Relaxed structures from a DFT study of an interstitial O2 molecule in amorphous In-Ga-Zn oxide (In:Ga:Zn = 1:2:1)

They can include metastable forms and reference structures, such as a clean host or a free molecule. Learned potentials proposed many of the starting structures, and made any amorphous part.

A periodic cell (Ga36In18O101Zn18, net moment 2 μB), relaxed in r2SCAN:
173
Lattice="12.8322 0 0 0 12.8322 0 0 0 12.8322" pbc="T T T"
Zn 7.562 1.497 0.03
O 6.753 7.979 0.139
O 11.851 9.093 0.27
O 9.488 7.076 0.391
O 8.777 10.145 0.42
Zn 2.491 2.211 0.461
O 10.617 12.489 0.528
O 5.88 10.333 0.648
O 4.674 0.119 0.719
O 7.741 12.524 0.695
O 12.392 6.318 0.751
O 4.279 8.096 0.834
O 6.399 2.729 0.98
Ga 10.103 2.778 0.99
O 4.311 5.294 1.03
O 1.466 3.713 1.189
O 1.599 7.747 1.194
O 2.965 10.736 1.152
Ga 7.382 9.371 1.344
In 12.454 0.11 1.381
O 1.664 0.555 1.429
O 7.308 5.515 1.542
Ga 4.659 11.333 1.594
Ga 9.241 11.727 1.557
O 11.659 2.141 1.707
In 5.582 6.809 1.947
Zn 5.16 1.567 1.965
Ga 2.27 9.267 2.021
Ga 11.855 9.482 2.051
Ga 7.307 3.795 2.19
Zn 3.107 4.315 2.223
Zn 8.854 6.582 2.219
Ga 0.054 3.402 2.273
O 3.55 2.44 2.446
O 8.972 2.998 2.448
O 10.628 10.772 2.621
In 0.295 6.563 2.713
O 7.35 8.035 2.701
O 0.673 9.866 2.842
O 8.787 0.207 2.946
O 7.618 10.602 2.893
O 11.5 7.953 3.03
Zn 2.135 1.278 3.171
O 12.127 4.785 3.179
O 4.85 11.085 3.418
O 2.054 5.401 3.46
O 3.251 8.716 3.488
O 12.411 12.805 3.477
O 5.938 0.806 3.678
Ga 7.283 12.27 3.701
O 6.433 3.729 3.795
O 4.827 6.186 3.803
Ga 9.302 1.676 3.928
O 0.679 2.507 3.894
O 9.546 6.08 3.907
Ga 7.581 9.203 4.17
Ga 11.278 11.518 4.216
Zn 2.992 6.911 4.337
Ga 10.387 7.633 4.448
Zn 10.685 4.604 4.55
Ga 4.39 9.545 4.637
Ga 12.113 1.37 4.698
O 10.72 2.61 4.671
O 2.45 0.337 4.788
Zn 0.577 9.3 4.785
Ga 5.832 5.141 4.895
O 0.907 7.362 4.933
In 4.386 12.562 4.871
O 10.336 0.059 5.041
In 1.245 4.238 5.041
O 9.144 8.902 4.98
Ga 6.23 2.209 5.077
O 8.034 1.886 5.278
O 6.115 9.095 5.273
O 11.813 10.298 5.432
O 7.428 11.724 5.439
O 12.406 5.012 5.967
O 6.612 6.385 6.03
O 3.842 7.981 5.978
O 4.148 10.791 5.992
O 5.582 3.715 6.099
O 11.112 7.551 6.112
O 5.105 1.088 6.23
O 12.751 0.809 6.333
O 2.724 5.341 6.35
Ga 1.753 0.918 6.415
O 2.05 2.757 6.465
O 9.442 4.48 6.478
Ga 12.725 6.793 6.546
O 1.347 9.832 6.575
In 9.172 12.191 6.575
Zn 9.074 2.654 6.766
Ga 5.56 7.718 6.759
Zn 9.735 8.81 6.901
Zn 6.695 10.566 6.86
Zn 8.176 5.809 7.049
Ga 2.825 7.023 7.224
Ga 2.784 10.698 7.219
Zn 11.116 4.568 7.435
Ga 2.839 3.967 7.568
O 8.628 10.406 7.583
In 12.479 10.404 7.576
O 2.484 12.495 7.557
O 9.285 1.061 7.795
Ga 5.897 3.597 7.91
O 1.175 7.147 7.946
O 10.951 11.795 7.925
Ga 5.222 0.609 8.033
O 8.7 7.426 8.03
O 6.234 8.927 8.049
O 11.644 2.938 8.207
O 4.4 6.821 8.202
O 6.04 11.818 8.238
In 11.639 0.863 8.269
O 6.523 1.925 8.367
O 7.044 4.882 8.442
O 11.702 6.123 8.394
O 11.094 9.098 8.491
O 4.243 3.641 8.647
O 3.353 9.882 8.78
O 0.794 1.364 9.08
O 1.765 4.298 9.129
Zn 5.179 10.403 9.223
Ga 0.33 3.097 9.275
Ga 7.526 8.272 9.257
In 9.803 10.599 9.358
O 4.077 0.729 9.459
In 10.333 7.283 9.472
O 0.585 11.22 9.46
In 8.042 1.122 9.559
In 2.134 12.724 9.727
O 8.824 3.038 9.763
In 0.409 6.023 9.82
Ga 7.873 4.57 10.024
Ga 4.787 6.882 9.976
O 10.956 1.053 10.317
O 6.563 7.148 10.326
Zn 3.411 3.942 10.398
O 8.958 8.856 10.38
O 12.298 4.157 10.522
O 9.162 5.809 10.54
Ga 2.605 9.571 10.478
O 8.759 12.162 10.518
In 10.54 3.1 10.884
O 6.107 10.044 10.867
O 3.94 8.307 11.001
O 4.162 5.587 11.08
O 10.945 10.879 11.112
O 6.625 0.754 11.212
O 11.613 7.054 11.17
O 0.959 9.11 11.199
Ga 12.773 10.671 11.16
O 2.985 11.212 11.194
In 4.579 0.972 11.474
O 1.451 6.545 11.493
O 6.96 4.564 11.617
Ga 10.305 12.722 11.572
O 2.499 0.765 11.765
O 0.721 2.5 11.817
In 7.17 11.495 11.867
O 3.959 2.934 11.965
O 12.611 1.791 12.135
In 7.786 6.425 12.11
Ga 5.285 8.95 12.246
Zn 10.071 9.091 12.262
O 9.424 1.828 12.376
Ga 0.265 7.724 12.466
Zn 5.345 4.166 12.571
Ga 10.909 5.995 12.614
O 0.424 11.698 12.611
O 10.377 4.248 12.725
In 3.115 6.636 12.671
Ga 2.231 12.061 12.826

A periodic cell (Ga36In18O101Zn18, net moment 2 μB), relaxed in HSE06:
173
Lattice="12.8322 0 0 0 12.8322 0 0 0 12.8322" pbc="T T T"
Zn 7.57 1.489 0.031
O 6.776 7.999 0.124
O 11.85 9.091 0.28
O 9.481 7.061 0.391
O 8.787 10.138 0.449
Zn 2.542 2.19 0.496
O 10.624 12.499 0.522
O 4.69 0.115 0.725
O 5.872 10.328 0.663
O 7.757 12.51 0.679
O 12.399 6.335 0.75
O 4.305 8.059 0.81
O 6.415 2.723 0.994
Ga 10.115 2.792 1
O 4.292 5.293 1.019
O 2.96 10.73 1.14
O 1.478 3.689 1.196
O 1.605 7.758 1.189
In 12.45 0.11 1.389
O 1.653 0.536 1.443
Ga 7.372 9.379 1.351
Ga 9.254 11.728 1.546
O 7.285 5.504 1.57
Ga 4.648 11.33 1.595
O 11.684 2.146 1.671
In 5.569 6.787 1.947
Zn 5.18 1.553 1.98
Ga 2.254 9.277 2.03
Ga 11.856 9.48 2.058
Ga 7.312 3.786 2.209
Zn 3.1 4.314 2.223
Zn 8.822 6.581 2.22
Ga 0.067 3.398 2.273
O 3.559 2.43 2.432
O 8.978 2.99 2.451
O 10.639 10.78 2.62
In 0.29 6.557 2.71
O 7.326 8.031 2.693
O 0.669 9.875 2.848
O 8.787 0.194 2.942
O 7.596 10.589 2.914
O 11.517 7.957 3.043
O 12.12 4.784 3.145
Zn 2.133 1.285 3.173
O 4.818 11.093 3.42
O 2.037 5.393 3.468
O 3.266 8.71 3.466
O 12.389 12.82 3.476
O 5.947 0.786 3.695
Ga 7.298 12.258 3.719
O 6.435 3.711 3.808
O 4.823 6.152 3.793
Ga 9.306 1.658 3.928
O 0.677 2.518 3.904
O 9.563 6.082 3.891
Ga 7.567 9.18 4.169
Ga 11.271 11.528 4.218
Zn 2.993 6.912 4.323
Ga 10.392 7.627 4.448
Zn 10.694 4.598 4.528
Ga 4.38 9.55 4.628
Ga 12.119 1.375 4.708
O 10.722 2.6 4.655
O 2.471 0.36 4.792
Zn 0.559 9.309 4.798
Ga 5.824 5.122 4.9
O 0.915 7.372 4.923
In 4.386 12.555 4.883
O 10.321 0.057 5.045
O 9.126 8.868 4.977
Ga 6.24 2.191 5.088
In 1.253 4.237 5.053
O 8.043 1.883 5.274
O 6.101 9.096 5.269
O 11.799 10.316 5.44
O 7.448 11.731 5.456
O 12.416 5.027 5.946
O 6.592 6.372 6.031
O 3.836 7.968 5.968
O 4.108 10.787 5.978
O 5.595 3.696 6.105
O 11.132 7.563 6.103
O 5.115 1.07 6.238
O 12.753 0.796 6.332
Ga 1.751 0.915 6.413
O 2.728 5.325 6.354
O 2.035 2.756 6.476
O 9.447 4.478 6.487
Ga 12.742 6.802 6.528
O 1.321 9.856 6.592
In 9.181 12.2 6.59
Ga 5.551 7.72 6.749
Zn 9.096 2.646 6.751
Zn 9.743 8.808 6.896
Zn 6.718 10.566 6.868
Zn 8.161 5.794 7.051
Ga 2.828 7.01 7.216
Ga 2.768 10.706 7.228
Zn 11.128 4.585 7.424
Ga 2.825 3.961 7.578
O 8.648 10.415 7.584
In 12.464 10.416 7.587
O 2.48 12.503 7.563
O 9.271 1.061 7.808
Ga 5.891 3.578 7.916
O 1.18 7.128 7.931
O 10.95 11.808 7.944
Ga 5.219 0.592 8.043
O 8.715 7.413 8.023
O 6.248 8.917 8.037
O 11.668 2.921 8.125
O 4.396 6.841 8.2
O 6.019 11.8 8.228
In 11.644 0.86 8.291
O 6.509 1.91 8.39
O 7.044 4.854 8.448
O 11.705 6.131 8.402
O 11.089 9.108 8.494
O 4.236 3.636 8.641
O 3.341 9.888 8.783
O 0.779 1.362 9.106
O 1.752 4.292 9.128
Ga 0.312 3.101 9.232
Ga 7.54 8.252 9.233
Zn 5.178 10.384 9.221
In 9.8 10.597 9.362
O 4.077 0.707 9.47
In 10.34 7.286 9.47
O 0.577 11.236 9.457
In 8.041 1.129 9.565
In 2.129 12.733 9.734
O 8.809 3.036 9.806
In 0.398 6.01 9.827
Ga 7.866 4.576 10.036
Ga 4.778 6.904 9.973
O 10.957 1.072 10.333
O 6.553 7.17 10.315
Zn 3.43 3.949 10.399
O 8.956 8.857 10.362
O 12.257 4.143 10.468
O 9.142 5.832 10.525
Ga 2.597 9.577 10.478
O 8.76 12.171 10.518
In 10.526 3.1 10.906
O 6.085 10.079 10.889
O 3.943 8.329 10.998
O 4.14 5.611 11.063
O 10.946 10.886 11.104
O 6.623 0.75 11.214
O 11.605 7.05 11.171
O 0.95 9.121 11.195
Ga 12.776 10.687 11.153
O 2.944 11.222 11.186
In 4.58 0.967 11.475
O 1.444 6.557 11.485
O 6.952 4.609 11.623
Ga 10.31 12.718 11.565
O 2.516 0.768 11.788
O 0.764 2.568 11.793
In 7.166 11.508 11.861
O 3.993 2.928 11.953
O 12.71 1.827 12.09
In 7.788 6.458 12.086
Ga 5.296 8.951 12.248
Zn 10.071 9.094 12.276
O 9.428 1.846 12.396
Ga 0.268 7.736 12.464
Zn 5.359 4.156 12.594
Ga 10.914 6.004 12.624
O 0.41 11.715 12.607
O 10.402 4.253 12.727
In 3.112 6.638 12.659
Ga 2.216 12.061 12.825

A periodic cell (Ga36In18O101Zn18, charge -1, net moment 1 μB), relaxed in r2SCAN:
173
Lattice="12.8322 0 0 0 12.8322 0 0 0 12.8322" pbc="T T T"
Zn 7.553 1.487 0.061
Zn 2.22 2.242 0.13
O 6.749 7.985 0.132
O 11.882 9.111 0.276
O 9.501 7.09 0.382
O 8.789 10.135 0.404
O 10.642 12.468 0.52
O 5.876 10.339 0.643
O 4.675 0.155 0.744
O 12.4 6.308 0.729
O 7.749 12.504 0.692
O 4.279 8.092 0.834
O 6.353 2.725 0.985
Ga 10.076 2.82 1.005
O 4.299 5.276 1.053
O 1.516 3.652 1.24
O 1.605 7.75 1.2
O 2.972 10.758 1.173
In 12.477 0.268 1.275
Ga 7.388 9.374 1.333
O 1.71 0.645 1.374
O 7.304 5.525 1.531
Ga 4.677 11.358 1.597
Ga 9.259 11.723 1.552
O 11.591 2.196 1.812
Zn 5.047 1.623 1.989
In 5.581 6.809 1.954
Ga 2.283 9.273 2.026
Ga 11.872 9.497 2.053
Ga 7.273 3.803 2.178
Zn 8.867 6.576 2.206
Ga 0.055 3.421 2.29
Zn 3.152 4.231 2.27
O 8.932 3.012 2.452
O 10.608 10.741 2.627
In 0.312 6.566 2.701
O 7.359 8.04 2.693
O 8.801 0.214 2.931
O 0.69 9.857 2.854
O 7.618 10.608 2.876
O 3.693 2.515 2.951
O 11.522 7.954 3.018
Zn 2.154 1.333 3.147
O 12.13 4.81 3.183
O 12.407 0.004 3.393
O 4.855 11.09 3.415
O 2.065 5.401 3.454
O 3.268 8.715 3.486
O 5.948 0.79 3.669
Ga 7.296 12.28 3.694
O 6.459 3.755 3.805
O 4.842 6.204 3.819
Ga 9.291 1.7 3.9
O 0.667 2.521 3.901
O 9.559 6.077 3.898
Ga 7.595 9.219 4.159
Ga 11.316 11.537 4.168
Zn 2.994 6.914 4.334
Ga 10.398 7.632 4.427
Zn 10.714 4.619 4.59
Ga 4.41 9.556 4.625
Ga 12.096 1.372 4.658
O 10.696 2.62 4.694
O 2.393 0.294 4.758
Zn 0.577 9.275 4.792
In 4.349 12.591 4.84
Ga 5.836 5.14 4.908
O 10.367 0.065 5.008
Ga 6.208 2.211 5.045
In 1.284 4.232 5.049
O 0.924 7.342 4.955
O 9.154 8.895 4.966
O 8.02 1.882 5.254
O 6.127 9.091 5.263
O 11.844 10.332 5.409
O 7.488 11.692 5.416
O 12.423 4.978 5.988
O 6.629 6.375 6.045
O 3.851 7.966 5.984
O 4.153 10.802 5.971
O 5.6 3.708 6.103
O 11.141 7.569 6.082
O 5.116 1.073 6.222
O 12.731 0.843 6.31
Ga 1.736 0.904 6.396
O 2.079 2.73 6.446
O 2.719 5.303 6.402
O 9.505 4.485 6.515
Ga 12.722 6.77 6.57
O 1.357 9.798 6.579
In 9.223 12.19 6.552
Zn 9.093 2.654 6.706
Ga 5.573 7.715 6.756
Zn 6.734 10.563 6.845
Zn 9.752 8.803 6.885
Zn 8.196 5.785 7.061
Ga 2.843 6.996 7.23
Ga 2.796 10.679 7.199
Zn 11.184 4.5 7.506
O 2.466 12.469 7.529
Ga 2.786 3.913 7.62
O 8.663 10.407 7.562
In 12.496 10.411 7.563
O 9.306 1.074 7.758
Ga 5.902 3.582 7.914
O 10.981 11.809 7.92
Ga 5.267 0.594 8.018
O 1.199 7.133 7.964
O 8.712 7.423 8.012
O 6.253 8.927 8.037
O 4.419 6.815 8.21
O 6.072 11.799 8.219
In 11.674 0.888 8.261
O 6.551 1.916 8.378
O 11.663 2.945 8.421
O 11.713 6.154 8.354
O 7.065 4.855 8.453
O 11.11 9.099 8.47
O 4.245 3.631 8.65
O 3.369 9.872 8.765
O 0.844 1.356 9.029
O 1.759 4.252 9.212
Ga 7.54 8.265 9.243
Zn 5.191 10.406 9.213
In 9.824 10.598 9.343
O 4.117 0.682 9.439
In 10.34 7.287 9.457
O 0.611 11.194 9.453
In 8.106 1.125 9.556
Ga 0.344 3.04 9.585
In 2.158 12.702 9.696
O 8.856 3.033 9.816
In 0.413 6.034 9.806
Ga 7.901 4.557 10.04
Ga 4.802 6.88 9.984
O 10.904 0.996 10.283
O 6.574 7.153 10.321
Zn 3.422 3.964 10.397
O 8.962 8.864 10.355
O 9.154 5.842 10.533
Ga 2.613 9.55 10.461
O 8.762 12.132 10.51
O 12.211 4.327 10.576
In 10.59 3.053 10.939
O 6.103 10.045 10.864
O 3.947 8.294 10.998
O 4.187 5.589 11.103
O 10.964 10.851 11.105
O 6.652 0.756 11.213
O 11.6 7.123 11.171
O 0.972 9.11 11.203
Ga 12.795 10.674 11.159
O 3.018 11.163 11.2
In 4.614 0.983 11.46
O 1.462 6.554 11.487
O 0.672 2.374 11.573
O 6.955 4.571 11.617
Ga 10.324 12.681 11.566
O 2.56 0.702 11.697
In 7.187 11.486 11.854
O 3.937 2.931 11.954
In 7.791 6.43 12.11
O 12.399 2.019 12.2
Ga 5.279 8.956 12.242
Zn 10.095 9.062 12.266
O 9.413 1.825 12.419
Ga 0.27 7.729 12.46
Zn 5.332 4.171 12.565
Ga 10.92 5.99 12.573
O 0.448 11.746 12.579
O 10.285 4.288 12.742
In 3.111 6.622 12.689
Ga 2.263 12.051 12.807

A periodic cell (Ga36In18O101Zn18, charge -1, net moment 1 μB), relaxed in HSE06:
173
Lattice="12.8322 0 0 0 12.8322 0 0 0 12.8322" pbc="T T T"
Zn 7.562 1.484 0.059
Zn 2.227 2.238 0.134
O 6.777 8.009 0.114
O 11.88 9.107 0.284
O 9.492 7.082 0.383
O 8.8 10.133 0.431
O 10.646 12.483 0.505
O 4.682 0.15 0.745
O 12.407 6.328 0.733
O 5.868 10.336 0.656
O 7.763 12.495 0.676
O 4.309 8.056 0.81
O 6.367 2.724 0.995
Ga 10.085 2.837 1.022
O 4.281 5.277 1.041
O 1.513 3.642 1.247
O 1.614 7.761 1.195
O 2.965 10.753 1.162
In 12.47 0.267 1.284
Ga 7.379 9.387 1.337
O 1.692 0.635 1.376
Ga 9.272 11.728 1.537
O 7.279 5.518 1.556
Ga 4.665 11.356 1.595
O 11.602 2.196 1.804
Zn 5.068 1.611 1.996
In 5.567 6.789 1.956
Ga 2.268 9.283 2.035
Ga 11.876 9.496 2.058
Ga 7.273 3.797 2.196
Zn 8.83 6.579 2.211
Ga 0.059 3.417 2.297
Zn 3.142 4.233 2.27
O 8.934 3.012 2.461
O 10.623 10.754 2.62
In 0.309 6.559 2.699
O 7.334 8.04 2.683
O 8.803 0.204 2.925
O 3.693 2.51 2.92
O 0.687 9.867 2.861
O 7.598 10.598 2.896
O 11.544 7.96 3.034
Zn 2.155 1.341 3.143
O 12.123 4.811 3.162
O 12.393 0.013 3.395
O 4.824 11.099 3.415
O 2.047 5.396 3.463
O 3.284 8.71 3.466
O 5.956 0.772 3.686
Ga 7.312 12.272 3.709
O 6.457 3.738 3.817
O 4.839 6.174 3.813
Ga 9.295 1.687 3.898
O 0.666 2.531 3.912
O 9.574 6.083 3.884
Ga 7.583 9.198 4.156
Ga 11.312 11.543 4.17
Zn 2.993 6.915 4.326
Ga 10.405 7.628 4.427
Zn 10.719 4.616 4.58
Ga 4.402 9.564 4.614
Ga 12.102 1.375 4.664
O 10.697 2.61 4.688
O 2.414 0.313 4.758
Zn 0.561 9.282 4.806
Ga 5.828 5.122 4.913
In 4.351 12.585 4.852
O 10.355 0.061 5.01
O 0.934 7.353 4.956
O 9.139 8.866 4.961
Ga 6.218 2.193 5.056
In 1.288 4.231 5.06
O 8.029 1.878 5.248
O 6.114 9.091 5.257
O 11.832 10.347 5.416
O 7.506 11.7 5.429
O 12.435 4.994 5.974
O 6.611 6.362 6.048
O 3.847 7.953 5.978
O 4.118 10.796 5.957
O 5.617 3.69 6.111
O 11.16 7.58 6.075
O 5.126 1.057 6.23
O 12.735 0.826 6.306
Ga 1.735 0.9 6.39
O 2.724 5.288 6.405
O 2.066 2.728 6.454
O 9.512 4.481 6.517
Ga 12.737 6.778 6.561
O 1.334 9.822 6.595
In 9.231 12.197 6.563
Zn 9.119 2.644 6.686
Ga 5.566 7.716 6.747
Zn 6.755 10.562 6.849
Zn 9.759 8.799 6.88
Zn 8.186 5.769 7.062
Ga 2.848 6.982 7.224
Ga 2.783 10.686 7.207
Zn 11.195 4.517 7.5
O 2.467 12.477 7.532
Ga 2.78 3.905 7.625
O 8.682 10.414 7.56
In 12.482 10.42 7.574
O 9.294 1.071 7.766
Ga 5.902 3.564 7.921
O 10.979 11.818 7.935
Ga 5.266 0.579 8.028
O 1.207 7.111 7.957
O 8.729 7.408 8.006
O 6.269 8.916 8.025
O 4.417 6.832 8.211
O 6.053 11.781 8.207
In 11.68 0.883 8.27
O 11.698 2.929 8.344
O 6.541 1.901 8.4
O 11.72 6.165 8.364
O 7.075 4.824 8.459
O 11.106 9.107 8.473
O 4.242 3.626 8.643
O 3.361 9.879 8.768
O 0.829 1.339 9.05
O 1.754 4.243 9.21
Ga 7.555 8.243 9.221
Zn 5.193 10.387 9.21
In 9.819 10.593 9.343
O 0.61 11.2 9.449
O 4.119 0.661 9.45
Ga 0.333 3.035 9.55
In 10.349 7.289 9.459
In 8.113 1.137 9.561
In 2.158 12.705 9.701
In 0.408 6.02 9.812
O 8.856 3.031 9.86
Ga 4.794 6.899 9.982
Ga 7.903 4.558 10.053
O 10.899 1.013 10.289
O 6.565 7.175 10.311
O 8.961 8.864 10.336
Zn 3.436 3.972 10.393
O 12.179 4.308 10.518
O 9.135 5.864 10.523
Ga 2.608 9.555 10.46
O 8.764 12.141 10.507
O 6.084 10.082 10.884
In 10.588 3.048 10.974
O 3.952 8.315 10.995
O 4.168 5.609 11.089
O 10.97 10.856 11.09
O 6.648 0.754 11.214
O 11.595 7.113 11.175
O 0.966 9.114 11.198
Ga 12.802 10.683 11.151
O 2.977 11.172 11.192
In 4.612 0.98 11.462
O 1.457 6.56 11.483
Ga 10.338 12.667 11.548
O 0.684 2.417 11.568
O 6.948 4.612 11.621
O 2.566 0.702 11.706
In 7.181 11.505 11.846
O 3.956 2.926 11.941
In 7.79 6.46 12.088
O 12.436 2.061 12.185
Ga 5.293 8.957 12.243
Zn 10.091 9.057 12.286
O 9.416 1.854 12.445
Ga 0.274 7.738 12.459
Zn 5.339 4.164 12.579
Ga 10.923 6.005 12.592
O 0.434 11.753 12.578
In 3.11 6.625 12.678
O 10.32 4.296 12.755
Ga 2.246 12.053 12.806

A periodic cell (Ga36In18O101Zn18, charge -2), relaxed in r2SCAN:
173
Lattice="12.8322 0 0 0 12.8322 0 0 0 12.8322" pbc="T T T"
Zn 7.553 1.434 0.064
O 0.544 11.362 0.065
Ga 2.267 12.065 0.061
O 6.741 7.949 0.161
O 11.823 9.044 0.293
O 9.507 7.054 0.414
O 8.757 10.096 0.44
O 10.556 12.401 0.604
O 5.857 10.301 0.678
O 4.569 0.133 0.757
O 12.405 6.272 0.752
O 4.279 8.048 0.848
O 7.645 12.462 0.761
O 6.339 2.684 0.994
Ga 10.095 2.78 0.97
O 4.294 5.239 1.055
O 1.467 3.639 1.162
O 1.59 7.75 1.236
In 12.447 0.128 1.276
O 2.994 10.754 1.269
O 1.663 0.64 1.375
Ga 7.361 9.34 1.364
O 7.312 5.493 1.547
Ga 4.694 11.344 1.636
Ga 9.187 11.678 1.59
O 11.656 2.167 1.673
Zn 4.995 1.614 1.984
In 5.576 6.764 1.961
Ga 2.243 9.285 2.065
Ga 11.855 9.473 2.064
Ga 7.275 3.761 2.172
Zn 3.109 4.167 2.204
Zn 8.869 6.546 2.236
Ga 0.035 3.407 2.266
O 8.938 2.964 2.419
In 0.31 6.55 2.717
O 7.353 7.999 2.724
O 10.583 10.686 2.679
O 0.653 9.822 2.918
O 7.613 10.565 2.911
O 8.739 0.169 2.971
O 3.666 2.505 2.986
O 11.512 7.922 3.044
Zn 2.134 1.305 3.131
O 12.124 4.788 3.186
O 2.065 5.366 3.437
O 12.4 12.805 3.41
O 3.265 8.711 3.506
O 4.913 11.101 3.464
O 5.903 0.785 3.692
Ga 7.228 12.237 3.723
O 6.454 3.748 3.799
O 4.846 6.196 3.838
Ga 9.258 1.666 3.891
O 0.652 2.509 3.876
O 9.554 6.053 3.932
Ga 7.594 9.175 4.189
Ga 11.314 11.501 4.19
Zn 2.996 6.894 4.322
Ga 10.399 7.607 4.461
Ga 12.073 1.361 4.634
O 10.677 2.604 4.637
Zn 10.718 4.596 4.599
Ga 4.409 9.546 4.646
O 2.365 0.279 4.764
Ga 5.851 5.131 4.916
Zn 0.545 9.238 4.855
In 4.324 12.593 4.892
O 10.362 0.047 5.003
Ga 6.181 2.2 5.046
In 1.294 4.203 5.044
O 0.934 7.303 4.982
O 9.147 8.856 5.011
O 7.995 1.895 5.237
O 6.122 9.082 5.293
O 7.478 11.682 5.449
O 11.843 10.335 5.473
O 12.427 4.936 6.007
O 6.647 6.376 6.043
O 3.857 7.937 5.994
O 4.106 10.787 5.982
O 5.624 3.697 6.113
O 11.162 7.56 6.11
O 12.684 0.919 6.317
O 5.115 1.066 6.272
Ga 1.69 0.885 6.398
O 2.081 2.698 6.437
O 2.716 5.255 6.427
O 9.515 4.489 6.536
Ga 12.729 6.73 6.6
O 1.344 9.742 6.646
In 9.241 12.169 6.56
Zn 9.033 2.677 6.687
Ga 5.583 7.704 6.777
Zn 9.785 8.815 6.926
Zn 6.766 10.547 6.886
Zn 8.201 5.794 7.087
Ga 2.858 6.952 7.232
Ga 2.78 10.657 7.237
Zn 11.192 4.477 7.537
O 2.366 12.434 7.539
O 8.696 10.408 7.594
In 12.519 10.421 7.65
O 9.315 1.095 7.684
Ga 2.757 3.857 7.651
Ga 5.915 3.542 7.93
O 1.22 7.077 7.984
O 8.73 7.426 8.046
O 11.016 11.828 7.959
Ga 5.306 0.591 8.083
O 6.274 8.91 8.062
In 11.599 0.961 8.246
O 4.431 6.815 8.223
O 6.038 11.764 8.223
O 6.601 1.896 8.431
O 7.021 4.88 8.447
O 11.723 6.138 8.383
O 11.116 9.113 8.522
O 11.636 3.008 8.603
O 4.247 3.587 8.643
O 3.372 9.899 8.817
O 0.789 1.333 9.038
O 1.755 4.166 9.255
Ga 7.562 8.269 9.29
Zn 5.201 10.39 9.257
In 9.846 10.64 9.415
O 4.088 0.647 9.462
In 10.363 7.291 9.488
In 8.251 1.125 9.618
O 0.688 11.107 9.563
In 2.112 12.7 9.717
Ga 0.338 2.953 9.782
O 8.832 3.114 9.796
In 0.453 5.998 9.82
Ga 7.856 4.602 10.04
Ga 4.806 6.897 9.999
O 10.509 1.051 10.121
O 6.585 7.142 10.341
Zn 3.442 3.949 10.398
O 8.997 8.859 10.404
O 9.142 5.857 10.546
Ga 2.603 9.599 10.512
O 8.706 12.062 10.508
O 12.324 4.364 10.726
In 10.593 3.121 10.885
O 6.118 10.007 10.894
O 3.942 8.307 11.014
O 4.183 5.592 11.092
O 11.037 10.973 11.127
O 6.608 0.746 11.242
O 11.607 7.099 11.195
O 0.987 9.055 11.24
Ga 12.825 10.635 11.295
O 3.048 11.201 11.289
In 4.545 0.977 11.497
O 1.468 6.518 11.524
O 6.935 4.571 11.633
Ga 10.559 12.83 11.631
O 2.406 0.75 11.689
O 12.609 2.152 11.655
O 12.442 0.711 11.921
O 3.917 2.921 11.94
In 7.198 11.489 11.851
In 7.796 6.399 12.153
Ga 5.274 8.937 12.267
Zn 10.039 8.999 12.315
O 9.423 1.788 12.403
Ga 0.272 7.698 12.484
Zn 5.317 4.12 12.562
Ga 10.937 5.958 12.583
O 10.243 4.277 12.728
In 3.118 6.601 12.696
Zn 1.772 2.208 12.788
